Relaxed structures from a DFT study of these cases:
- an O vacancy with added 2 F near the interface of amorphous SiO2 on amorphous InGaZnO4 (model 2)
- an O vacancy near the interface of amorphous SiO2 on amorphous InGaZnO4 (model 2)

They can include metastable forms and reference structures, such as a clean host or a free molecule. Learned potentials proposed many of the starting structures, and made any amorphous part.

A periodic cell (F2Ga20In20O149Si35Zn20), relaxed in r2SCAN:
246
Lattice="11 0 0 0 11 0 0 0 26.7144" pbc="T T T"
In 8.391 5.776 0.092
In 10.984 9.028 0.068
Zn 9.016 1.151 0.234
O 6.975 1.443 0.151
O 3.513 9.047 0.157
O 7.237 3.944 0.536
Zn 10.717 3.508 0.616
O 6.701 6.903 0.745
O 6.794 9.482 0.909
Zn 5.892 0.172 0.997
O 9.736 10.539 0.994
Ga 2.534 10.513 1.11
Zn 2.652 7.555 1.246
O 9.723 7.803 1.298
Zn 2.344 2.54 1.728
O 3.95 6.236 1.693
O 4.22 0.04 1.8
O 9.529 2.4 1.788
O 1.434 9.168 1.821
O 1.01 4.063 2.016
O 9.07 5.319 2.095
O 1.615 0.84 2.162
In 8.481 9.223 2.271
Zn 10.695 6.553 2.362
Zn 10.555 0.719 2.45
In 7.883 3.427 2.586
In 5.712 6.654 2.594
O 1.479 6.824 2.944
O 3.527 3.317 2.962
In 2.83 5.234 3.192
O 6.59 1.986 3.357
O 7.461 7.633 3.458
Ga 4.553 10.253 3.468
O 8.928 10.812 3.542
O 6.741 5.058 3.639
Ga 1.622 8.578 3.647
O 3.528 8.745 3.72
In 0.049 3.6 3.795
Ga 8.481 5.974 3.837
O 6.353 10.177 3.763
Zn 4.805 2.382 4.02
Zn 1.908 0.819 4.27
O 0.153 1.629 4.253
Ga 7.349 0.659 4.434
O 9.134 4.06 4.403
O 4.426 6.247 4.421
O 10.057 6.727 4.428
O 3.849 0.615 4.497
O 0.909 10.003 4.625
O 1.531 4.628 5.077
Zn 6.872 8.67 5.12
Zn 10.076 0.086 5.154
Ga 5.719 5.13 5.327
Ga 3.71 7.702 5.467
O 1.784 7.763 5.549
O 8.622 1.342 5.648
O 4.554 3.632 5.594
O 5.023 8.998 5.985
Ga 2.753 3.606 6.134
In 0.237 6.317 6.125
O 6.639 6.727 6.117
O 8.3 9.567 6.095
O 6.164 0.951 6.227
O 2.353 1.786 6.288
In 9.029 3.243 6.417
O 7.032 4.215 6.396
In 4.29 0.059 6.518
Ga 1.081 9.468 6.468
O 10.972 10.959 6.935
O 3.969 6.654 7.041
O 9.541 5.302 7.119
Zn 6.139 2.678 7.25
Zn 7.851 0.387 7.284
Ga 7.73 5.791 7.307
O 2.681 9.864 7.271
Ga 0.878 1.472 7.417
O 10.879 3.011 7.426
O 10.86 8.305 7.44
Zn 5.561 7.727 7.504
Ga 9.047 8.833 7.567
O 2.787 4.1 7.895
O 8.03 2.266 8.126
O 1.049 6.079 8.185
Ga 2.953 5.938 8.369
O 8.191 7.406 8.354
O 4.423 0.574 8.595
Zn 0.011 4.478 8.702
O 8.371 10.123 8.778
Zn 3.333 2.485 8.855
O 5.381 3.035 8.982
O 7.168 5.247 9.037
O 1.661 1.412 9.088
O 5.398 8.667 9.101
Ga 0.646 7.794 9.227
In 3.531 9.679 9.182
O 2.559 7.717 9.551
Ga 8.581 2.682 9.809
O 4.123 5.703 9.834
Ga 8.689 6.161 9.812
Ga 5.639 4.623 9.881
O 0.501 9.557 10.023
Zn 9.842 10.566 10.009
O 9.95 1.498 10.159
O 9.458 4.371 10.158
O 10.31 7.049 10.24
In 7.069 8.953 10.255
In 5.252 1.305 10.436
Ga 0.683 1.975 10.515
O 3.669 2.616 10.838
O 1.016 3.806 10.797
O 7.334 2.115 11.088
O 3.494 10.568 11.071
Ga 3.673 7.041 11.152
O 7.857 7.125 11.17
O 6.091 10.575 11.313
O 8.744 9.733 11.514
Ga 2.718 3.904 11.629
O 5.959 4.717 11.683
In 1.559 10.103 11.736
Zn 10.556 4.655 11.913
O 5.248 7.781 11.969
O 0.884 1.079 12.095
O 2.93 5.661 12.254
In 9.632 7.932 12.252
O 2.671 8.254 12.265
In 7.625 0.381 12.426
Zn 6.903 3.374 12.663
In 6.681 6.375 12.765
In 4.387 9.6 12.775
O 10.746 6.283 12.862
Zn 1.429 7.05 13.155
O 0.283 9.054 13.301
O 2.537 3.367 13.386
O 6.172 1.817 13.464
O 8.072 4.71 13.536
O 10.333 3.444 13.61
O 8.113 7.563 13.836
O 2.424 10.473 13.807
O 8.947 0.683 13.873
In 0.93 2.065 13.902
F 5.282 5.706 14.247
O 5.55 10.478 14.206
In 3.331 5.014 14.294
Si 1.114 9.846 14.486
Si 9.17 4.081 14.581
Si 5.586 0.998 14.744
O 0.159 0.08 14.998
O 2.178 6.545 15.068
O 4.142 1.578 15.222
Si 9.515 10.948 15.158
O 9.055 9.422 15.333
Si 8.138 8.1 15.361
O 8.324 3.003 15.455
O 1.637 2.526 15.735
O 9.851 5.018 15.745
O 4.012 8.308 15.697
O 6.591 8.3 15.78
O 1.395 8.914 15.771
O 6.572 1.149 16.036
Si 2.506 7.789 16.067
Si 3.159 2.437 16.153
O 3.862 4.016 16.174
O 9.148 0.73 16.514
Si 7.965 1.829 16.499
O 8.737 7.174 16.523
Si 5.296 7.847 16.577
O 5.164 6.25 16.854
Si 9.383 5.815 17.082
Si 4.683 4.811 17.396
O 2.539 7.503 17.648
O 3.167 1.941 17.675
O 5.93 3.928 17.83
O 7.929 2.376 18.017
O 8.291 5.003 17.953
F 5.295 8.562 17.978
O 10.55 6.212 18.135
O 0.74 0.788 18.415
Si 7.39 3.802 18.527
O 3.667 4.913 18.625
Si 2.014 1.776 18.79
O 1.396 3.199 19.243
Si 2.554 7.938 19.215
O 9.866 9.779 19.263
O 2.943 9.481 19.461
Si 10.841 0.066 19.572
Si 10.835 6.562 19.702
O 1.1 7.556 19.782
O 2.881 1.101 19.984
O 7.327 3.834 20.135
Si 3.797 5.481 20.146
O 3.616 7.072 20.052
O 9.896 1.145 20.349
O 9.661 7.428 20.43
O 0.118 5.157 20.482
Si 2.538 10.626 20.543
Si 1.253 4.001 20.644
Si 9.274 8.995 20.606
O 5.256 5.266 20.732
O 0.941 10.55 20.659
O 2.655 4.738 21.006
O 7.683 9.061 20.968
Si 6.472 4.442 21.374
Si 9.379 0.599 21.798
O 0.977 2.88 21.779
O 9.806 9.986 21.838
O 7.758 0.549 21.91
O 3.184 10.489 21.987
Si 7.23 10.019 22.231
O 5.827 3.251 22.251
O 7.343 5.45 22.253
O 5.64 9.882 22.33
O 10.036 1.526 22.941
Si 4.389 10.612 23.032
Si 0.461 2.272 23.179
O 4.859 1.107 23.405
O 9.62 4.988 23.404
O 8.796 7.401 23.364
Si 8.254 5.871 23.52
Si 5.287 2.637 23.624
O 7.836 9.732 23.717
O 1.379 1.219 24.027
O 3.935 3.373 24.193
O 0.477 3.485 24.231
O 0.934 6.012 24.288
Si 8.861 8.66 24.385
O 3.872 9.912 24.383
Si 10.775 4.896 24.505
O 6.448 2.83 24.752
O 3.212 7.346 24.817
O 10.302 9.159 24.84
O 7.55 5.626 24.924
Si 2.047 6.377 25.405
Si 3.991 8.659 25.384
O 5.575 8.327 25.459
Si 1.199 1.265 25.655
Si 3.451 3.526 25.727
O 8.153 8.175 25.793
O 2.74 4.961 25.932
O 10.227 4.907 26.053
O 10.778 1.83 26.192
O 2.371 2.361 26.258
O 1.527 10.806 26.265
Si 6.361 2.906 26.375
O 1.291 7.152 26.605
Si 6.732 8.251 26.553
O 4.754 3.177 26.674

A periodic cell (F2Ga20In20O149Si35Zn20), relaxed in HSE06:
246
Lattice="11 0 0 0 11 0 0 0 26.7144" pbc="T T T"
In 8.339 5.685 0.047
O 6.945 1.402 0.125
In 10.997 9.043 0.077
O 3.531 9.069 0.131
Zn 9.008 1.145 0.204
O 7.22 3.894 0.529
Zn 10.703 3.51 0.62
O 6.721 6.868 0.734
Zn 5.874 0.097 0.937
O 6.821 9.438 0.911
O 9.748 10.556 0.983
Ga 2.543 10.539 1.106
Zn 2.682 7.58 1.233
O 9.786 7.864 1.353
O 9.492 2.392 1.745
Zn 2.332 2.584 1.733
O 3.984 6.273 1.717
O 4.231 0.028 1.804
O 1.469 9.185 1.816
O 0.976 4.079 2.029
O 9.054 5.331 2.054
O 1.634 0.867 2.155
Zn 10.727 6.54 2.333
In 8.515 9.238 2.271
Zn 10.556 0.756 2.429
In 7.9 3.429 2.593
In 5.748 6.665 2.597
O 1.51 6.841 2.943
O 3.51 3.356 2.979
In 2.87 5.28 3.21
O 6.603 2.026 3.392
O 7.477 7.647 3.452
Ga 4.559 10.278 3.484
O 8.93 10.824 3.535
O 6.764 5.079 3.64
Ga 1.644 8.596 3.642
O 3.539 8.772 3.742
In 0.092 3.632 3.839
Ga 8.503 5.987 3.8
O 6.354 10.199 3.78
Zn 4.802 2.411 4.025
O 0.159 1.654 4.226
Zn 1.912 0.831 4.267
Ga 7.36 0.673 4.423
O 9.156 4.057 4.374
O 4.451 6.277 4.428
O 10.085 6.697 4.407
O 3.858 0.634 4.517
O 0.925 10.015 4.621
Zn 10.091 0.114 5.143
O 1.551 4.662 5.089
Zn 6.884 8.688 5.122
Ga 5.744 5.153 5.326
Ga 3.722 7.727 5.474
O 1.793 7.789 5.548
O 8.622 1.35 5.643
O 4.567 3.674 5.591
O 5.036 9.016 5.996
Ga 2.776 3.642 6.145
In 0.255 6.355 6.112
O 6.642 6.733 6.132
O 8.313 9.576 6.102
O 6.167 0.967 6.255
O 2.351 1.835 6.282
In 9.019 3.25 6.389
O 7.053 4.229 6.395
In 4.312 0.067 6.533
Ga 1.103 9.498 6.468
O 0.003 10.991 6.919
O 9.553 5.319 7.085
O 3.955 6.693 7.051
Zn 7.86 0.396 7.28
Zn 6.159 2.697 7.264
Ga 7.746 5.804 7.306
O 2.701 9.886 7.281
Ga 0.886 1.512 7.41
O 10.862 3.029 7.388
O 10.878 8.339 7.442
Zn 5.559 7.737 7.512
Ga 9.063 8.845 7.567
O 2.81 4.136 7.901
O 8.048 2.283 8.127
O 1.044 6.103 8.172
O 8.218 7.41 8.338
Ga 2.948 5.971 8.381
O 4.419 0.591 8.61
Zn 10.933 4.531 8.622
O 8.385 10.127 8.779
Zn 3.327 2.523 8.881
O 5.393 3.06 8.993
O 7.167 5.282 9.034
O 1.647 1.473 9.087
O 5.418 8.695 9.105
Ga 0.644 7.817 9.232
In 3.55 9.685 9.19
O 2.552 7.729 9.555
Ga 8.592 2.697 9.81
O 4.132 5.737 9.839
Ga 8.679 6.195 9.817
Ga 5.643 4.654 9.884
O 0.5 9.573 10.042
Zn 9.844 10.582 10.024
O 9.464 4.396 10.135
O 9.952 1.515 10.179
O 10.298 7.083 10.236
In 7.079 8.997 10.252
In 5.274 1.336 10.419
Ga 0.682 1.987 10.537
O 3.703 2.638 10.858
O 1.026 3.791 10.876
O 7.346 2.133 11.091
O 3.483 10.543 11.076
Ga 3.662 7.038 11.176
O 7.844 7.165 11.168
O 6.097 10.612 11.293
O 8.734 9.751 11.521
Ga 2.724 3.886 11.676
O 5.995 4.746 11.677
In 1.557 10.101 11.749
Zn 10.562 4.665 11.923
O 5.226 7.786 12
O 0.898 1.08 12.111
O 2.943 5.649 12.276
In 9.62 7.951 12.252
O 2.656 8.249 12.271
In 7.617 0.402 12.424
Zn 6.899 3.391 12.674
O 10.732 6.308 12.845
In 6.678 6.399 12.763
In 4.369 9.601 12.774
Zn 1.414 7.059 13.181
O 0.277 9.053 13.309
O 2.558 3.371 13.434
O 6.18 1.823 13.469
O 10.337 3.436 13.624
O 8.08 4.703 13.561
O 8.103 7.57 13.837
O 2.413 10.464 13.812
O 8.907 0.632 13.899
In 0.939 2.074 13.91
F 5.295 5.681 14.243
O 5.523 10.49 14.188
In 3.34 5.031 14.314
Si 1.104 9.845 14.492
Si 9.174 4.066 14.595
Si 5.585 1 14.74
O 0.142 0.072 14.999
O 2.197 6.564 15.072
O 4.155 1.596 15.23
Si 9.505 10.919 15.176
Si 8.134 8.083 15.37
O 9.071 9.388 15.366
O 8.341 2.98 15.468
O 1.641 2.493 15.746
O 4.015 8.331 15.732
O 9.862 4.996 15.758
O 6.59 8.299 15.786
O 1.396 8.918 15.776
O 6.573 1.131 16.029
Si 2.511 7.803 16.079
Si 3.162 2.437 16.16
O 3.843 4.025 16.189
O 9.136 0.702 16.529
Si 7.962 1.806 16.501
O 8.711 7.131 16.518
Si 5.301 7.854 16.594
O 5.148 6.258 16.853
Si 9.385 5.794 17.087
Si 4.683 4.817 17.399
O 3.179 1.942 17.681
O 2.533 7.498 17.654
O 5.942 3.94 17.797
O 7.907 2.353 18.017
O 8.316 4.971 17.967
F 5.331 8.555 17.999
O 10.546 6.217 18.132
O 0.757 0.791 18.426
Si 7.385 3.785 18.517
O 3.696 4.914 18.646
Si 2.031 1.774 18.797
Si 2.551 7.936 19.217
O 1.417 3.195 19.252
O 9.887 9.782 19.261
O 2.937 9.478 19.449
Si 10.857 0.067 19.577
Si 10.837 6.562 19.696
O 1.101 7.552 19.781
O 2.901 1.092 19.983
O 7.293 3.823 20.119
O 3.613 7.078 20.057
Si 3.802 5.491 20.162
O 9.906 1.143 20.347
O 9.67 7.433 20.424
O 0.124 5.155 20.468
Si 2.551 10.619 20.537
Si 1.26 4.006 20.644
Si 9.291 9 20.597
O 0.955 10.557 20.665
O 5.251 5.288 20.767
O 2.655 4.749 21.01
O 7.704 9.067 20.958
Si 6.473 4.446 21.368
Si 9.396 0.598 21.794
O 0.981 2.893 21.781
O 9.82 9.987 21.83
O 7.779 0.545 21.917
O 3.209 10.46 21.971
O 7.378 5.447 22.215
Si 7.26 10.014 22.229
O 5.84 3.26 22.254
O 5.671 9.883 22.32
O 10.049 1.528 22.933
Si 4.413 10.604 23.01
Si 0.467 2.281 23.177
O 4.857 1.108 23.369
O 9.633 4.991 23.398
O 8.81 7.392 23.36
Si 8.265 5.865 23.495
Si 5.286 2.631 23.61
O 7.86 9.717 23.714
O 1.384 1.232 24.024
O 3.937 3.366 24.18
O 0.478 3.491 24.228
O 0.942 6.013 24.295
Si 8.878 8.643 24.386
O 3.918 9.908 24.366
Si 10.78 4.902 24.503
O 6.438 2.804 24.746
O 3.223 7.356 24.8
O 7.534 5.605 24.879
O 10.311 9.141 24.855
Si 2.064 6.387 25.396
Si 4.013 8.659 25.37
O 5.591 8.308 25.469
Si 1.202 1.285 25.65
Si 3.454 3.531 25.709
O 8.171 8.142 25.787
O 2.771 4.977 25.913
O 10.215 4.909 26.041
O 10.781 1.839 26.18
O 2.363 2.389 26.249
O 1.542 10.833 26.264
Si 6.341 2.864 26.365
Si 6.756 8.215 26.55
O 1.32 7.16 26.599
O 4.744 3.163 26.659
